Relaxed crystal structures

TbBi2O4Br (P4/mmm), relaxed in r2SCAN+D4:
{"group": "P4/mmm", "cell": {"a": 3.877, "c": 9.189}, "sites": [["Tb", "1a", 0, 0, 0], ["Bi", "2h", 0.5, 0.5, 0.2701], ["O", "4i", 0, 0.5, 0.1506], ["Br", "1b", 0, 0, 0.5]]}

BiZrO4 (P-1), relaxed in r2SCAN+D4:
{"group": "P-1", "cell": {"a": 5.337, "b": 7.685, "c": 7.712, "alpha": 93.37, "beta": 87.9, "gamma": 96.35}, "sites": [["Bi", "2i", 0.2321, 0.3302, 0.1696], ["Bi", "2i", 0.2478, 0.8632, 0.1495], ["Zr", "2i", 0.2811, 0.3725, 0.6658], ["Zr", "2i", 0.2987, 0.8416, 0.6082], ["O", "2i", 0.004, 0.0943, 0.2219], ["O", "2i", 0.0508, 0.7804, 0.4069], ["O", "2i", 0.1196, 0.3032, 0.9157], ["O", "2i", 0.0913, 0.5899, 0.6984], ["O", "2i", 0.4453, 0.1083, 0.63], ["O", "2i", 0.4437, 0.3572, 0.414], ["O", "2i", 0.4079, 0.5829, 0.1675], ["O", "2i", 0.4883, 0.8385, 0.8619]]}

TmBi2O4I (P4/mmm), relaxed in r2SCAN+D4:
{"group": "P4/mmm", "cell": {"a": 3.869, "c": 9.594}, "sites": [["Tm", "1a", 0, 0, 0], ["Bi", "2h", 0.5, 0.5, 0.2541], ["O", "4i", 0, 0.5, 0.139], ["I", "1b", 0, 0, 0.5]]}

TbBi2O4Cl (P4/mmm), relaxed in r2SCAN+D4:
{"group": "P4/mmm", "cell": {"a": 3.858, "c": 8.92}, "sites": [["Tb", "1a", 0, 0, 0], ["Bi", "2h", 0.5, 0.5, 0.2794], ["O", "4i", 0, 0.5, 0.1555], ["Cl", "1b", 0, 0, 0.5]]}

SmBi2O4Br (P4/mmm), relaxed in r2SCAN+D4:
{"group": "P4/mmm", "cell": {"a": 3.91, "c": 9.226}, "sites": [["Sm", "1a", 0, 0, 0], ["Bi", "2h", 0.5, 0.5, 0.2722], ["O", "4i", 0, 0.5, 0.1547], ["Br", "1b", 0, 0, 0.5]]}

AgBi5Nb4O18 (Cm), relaxed in r2SCAN+D4:
{"group": "Cm", "cell": {"a": 5.48, "b": 24.905, "c": 5.514, "beta": 90.62}, "sites": [["Ag", "2a", -0.0005, 0, -0.0007], ["Bi", "2a", 0.4831, 0, 0.5356], ["Bi", "4b", 0.041, 0.3013, 0.5475], ["Bi", "4b", 0.4901, 0.2997, 0.0443], ["Nb", "4b", 0.0023, 0.0844, 0.4854], ["Nb", "4b", 0.4995, 0.0855, 0.9905], ["O", "2a", 0.087, 0, 0.4415], ["O", "2a", 0.4464, 0, 0.9356], ["O", "4b", 0.0782, 0.3424, 0.9473], ["O", "4b", 0.2174, 0.0925, 0.1712], ["O", "4b", 0.2203, 0.4306, 0.2511], ["O", "4b", 0.2498, 0.2502, 0.2655], ["O", "4b", 0.2738, 0.2488, 0.7684], ["O", "4b", 0.298, 0.4336, 0.7443], ["O", "4b", 0.3172, 0.0846, 0.6589], ["O", "4b", 0.4463, 0.3419, 0.4773]]}

Bi2TiO5 (Cmc21), relaxed in r2SCAN+D4:
{"group": "Cmc2_1", "cell": {"a": 16.005, "b": 5.591, "c": 5.557}, "sites": [["Bi", "8b", 0.1701, 0.2055, 0], ["Ti", "4a", 0, 0.3035, 0.4613], ["O", "4a", 0, 0.4269, 0.77], ["O", "8b", 0.0941, 0.1432, 0.3949], ["O", "8b", 0.2461, 0.0268, 0.7173]]}

Bi2GeO5 (Cmc21), relaxed in r2SCAN+D4:
{"group": "Cmc2_1", "cell": {"a": 15.676, "b": 5.491, "c": 5.367}, "sites": [["Bi", "8b", 0.1682, 0.2212, 0], ["Ge", "4a", 0, 0.3133, 0.4672], ["O", "4a", 0, 0.4129, 0.7844], ["O", "8b", 0.0964, 0.1696, 0.4145], ["O", "8b", 0.2485, 0.0121, 0.7274]]}

Bi2SiO5 (Cmc21), relaxed in r2SCAN+D4:
{"group": "Cmc2_1", "cell": {"a": 15.153, "b": 5.469, "c": 5.314}, "sites": [["Bi", "8b", 0.1651, 0.2196, 0], ["Si", "4a", 0, 0.3214, 0.4483], ["O", "4a", 0, 0.4757, 0.7154], ["O", "8b", 0.0914, 0.1737, 0.4274], ["O", "8b", 0.2509, 0.4886, 0.2288]]}
